Relaxed crystal structures

Sc6Ta2C7 (Fm-3m), relaxed in r2SCAN:
{"group": "Fm-3m", "cell": {"a": 9.158}, "sites": [["Sc", "24e", 0.2599, 0, 0], ["Ta", "8c", 0.25, 0.25, 0.25], ["C", "4b", 0.5, 0.5, 0.5], ["C", "24d", 0, 0.25, 0.25]]}

Sc6Hf3C8 (P-31m), relaxed in r2SCAN:
{"group": "P-31m", "cell": {"a": 5.732, "c": 8.15}, "sites": [["Sc", "6k", 0.359, 0, 0.1753], ["Hf", "1b", 0, 0, 0.5], ["Hf", "2d", "1/3", "2/3", 0.5], ["C", "2c", "1/3", "2/3", 0], ["C", "6k", 0.67, 0, 0.3383]]}

Sc6Hf2WC8 (P-31m), relaxed in r2SCAN:
{"group": "P-31m", "cell": {"a": 5.647, "c": 8.089}, "sites": [["Sc", "6k", 0.3616, 0, 0.1773], ["W", "1b", 0, 0, 0.5], ["Hf", "2d", "1/3", "2/3", 0.5], ["C", "2c", "1/3", "2/3", 0], ["C", "6k", 0.6814, 0, 0.3428]]}

Ta9Sn2C6 (P-31m), relaxed in r2SCAN:
{"group": "P-31m", "cell": {"a": 5.377, "c": 9.877}, "sites": [["Ta", "6k", 0.336, 0, 0.2431], ["Ta", "1b", 0, 0, 0.5], ["Ta", "2d", "1/3", "2/3", 0.5], ["Sn", "2c", "1/3", "2/3", 0], ["C", "6k", 0.6645, 0, 0.3662]]}

Ta9Sn2C6 (Cm), no spin, relaxed in r2SCAN:
{"group": "Cm", "cell": {"a": 5.383, "b": 9.327, "c": 9.941, "beta": 100.45}, "sites": [["Sn", "4b", 0, 0.3335, 0], ["Ta", "2a", 0.745, 0, 0.2396], ["Ta", "4b", 0.7465, 0.3329, 0.2394], ["C", "2a", 0.458, 0, 0.3641], ["C", "4b", 0.4525, 0.331, 0.364], ["Ta", "2a", 0.1649, 0, 0.4965], ["Ta", "4b", 0.1667, 0.3336, 0.4996], ["C", "2a", 0.8792, 0, 0.6344], ["C", "4b", 0.8774, 0.3339, 0.6334], ["Ta", "2a", 0.5871, 0, 0.7588], ["Ta", "4b", 0.5861, 0.3341, 0.7585]]}

Sc6Zr2WC8 (P-31m), relaxed in r2SCAN:
{"group": "P-31m", "cell": {"a": 5.675, "c": 8.105}, "sites": [["Sc", "6k", 0.3627, 0, 0.1766], ["W", "1b", 0, 0, 0.5], ["Zr", "2d", "1/3", "2/3", 0.5], ["C", "2c", "1/3", "2/3", 0], ["C", "6k", 0.6837, 0, 0.341]]}

Lu6Hf2WC8 (P-31m), relaxed in r2SCAN:
{"group": "P-31m", "cell": {"a": 5.794, "c": 8.336}, "sites": [["Lu", "6k", 0.3478, 0, 0.1773], ["W", "1b", 0, 0, 0.5], ["Hf", "2d", "1/3", "2/3", 0.5], ["C", "2c", "1/3", "2/3", 0], ["C", "6k", 0.68, 0, 0.3502]]}

Sc6Hf2CrC8 (P-31m), relaxed in r2SCAN:
{"group": "P-31m", "cell": {"a": 5.599, "c": 8.076}, "sites": [["Sc", "6k", 0.3591, 0, 0.1783], ["Cr", "1b", 0, 0, 0.5], ["Hf", "2d", "1/3", "2/3", 0.5], ["C", "2c", "1/3", "2/3", 0], ["C", "6k", 0.6839, 0, 0.3442]]}

Sc6Zr2Ta2C9 (P-1), relaxed in r2SCAN:
{"group": "P-1", "cell": {"a": 5.676, "b": 6.529, "c": 7.304, "alpha": 102.67, "beta": 82.73, "gamma": 73.02}, "sites": [["Sc", "2i", 0.6881, 0.3649, 0.1049], ["Sc", "2i", 0.1014, 0.0534, 0.3119], ["Sc", "2i", 0.3218, 0.1565, 0.8959], ["Zr", "2i", 0.4947, 0.751, 0.504], ["Ta", "2i", 0.9035, 0.4504, 0.7073], ["C", "2i", 0.3802, 0.6989, 0.2046], ["C", "2i", 0.8085, 0.4038, 0.4035], ["C", "2i", 0.1965, 0.11, 0.6086], ["C", "2i", 0.61, 0.789, 0.7988], ["C", "1c", 0, 0.5, 0]]}

Sc6Zr2WC8 (C2/m), relaxed in r2SCAN:
{"group": "C2/m", "cell": {"a": 5.658, "b": 9.956, "c": 8.013, "beta": 89.81}, "sites": [["Zr", "4i", 0.3669, 0, 0.1831], ["Sc", "8j", 0.8239, 0.1814, 0.1798], ["W", "2c", 0, 0, 0.5], ["Sc", "4h", 0, 0.3308, 0.5], ["C", "4g", 0, 0.3365, 0], ["C", "4i", 0.6832, 0, 0.3362], ["C", "8j", 0.158, 0.155, 0.3394]]}

Sc6Zr2WC8 (R-3), relaxed in r2SCAN:
{"group": "R-3", "cell": {"a": 5.686, "c": 24.307}, "sites": [["Sc", "18f", 0.3602, -0.0009, 0.0585], ["Zr", "6c", 0, 0, 0.1641], ["W", "3b", 0, 0, 0.5], ["C", "6c", 0, 0, 0.3325], ["C", "18f", 0.6546, 0.9822, 0.1142]]}

Sc6Hf2WC8 (Cm), relaxed in r2SCAN:
{"group": "Cm", "cell": {"a": 5.699, "b": 9.941, "c": 7.999, "beta": 91.41}, "sites": [["Sc", "4b", 0, 0.1712, 0], ["Sc", "4b", 0.167, 0.3209, 0.6778], ["Sc", "4b", 0.3307, 0.1844, 0.3274], ["Hf", "2a", 0.1291, 0, 0.6844], ["Hf", "2a", 0.5086, 0, 0.0025], ["W", "2a", 0.8928, 0, 0.3169], ["C", "2a", 0.1629, 0, 0.1792], ["C", "2a", 0.8233, 0, 0.8294], ["C", "4b", 0.1758, 0.3465, 0.1767], ["C", "4b", 0.3266, 0.1606, 0.83], ["C", "4b", 0.4953, 0.3461, 0.488]]}

Sc6Hf2WC8 (Cm), relaxed in r2SCAN:
{"group": "Cm", "cell": {"a": 5.709, "b": 9.837, "c": 8.035, "beta": 91.1}, "sites": [["Hf", "4b", 0, 0.1695, 0], ["Sc", "4b", 0.1706, 0.3249, 0.6798], ["Sc", "4b", 0.3313, 0.1812, 0.3308], ["Sc", "2a", 0.1373, 0, 0.6827], ["Sc", "2a", 0.5059, 0, 0.0061], ["W", "2a", 0.8861, 0, 0.3235], ["C", "2a", 0.1549, 0, 0.1809], ["C", "2a", 0.8305, 0, 0.8384], ["C", "4b", 0.179, 0.3415, 0.1769], ["C", "4b", 0.3254, 0.1688, 0.8402], ["C", "4b", 0.4909, 0.3452, 0.4896]]}
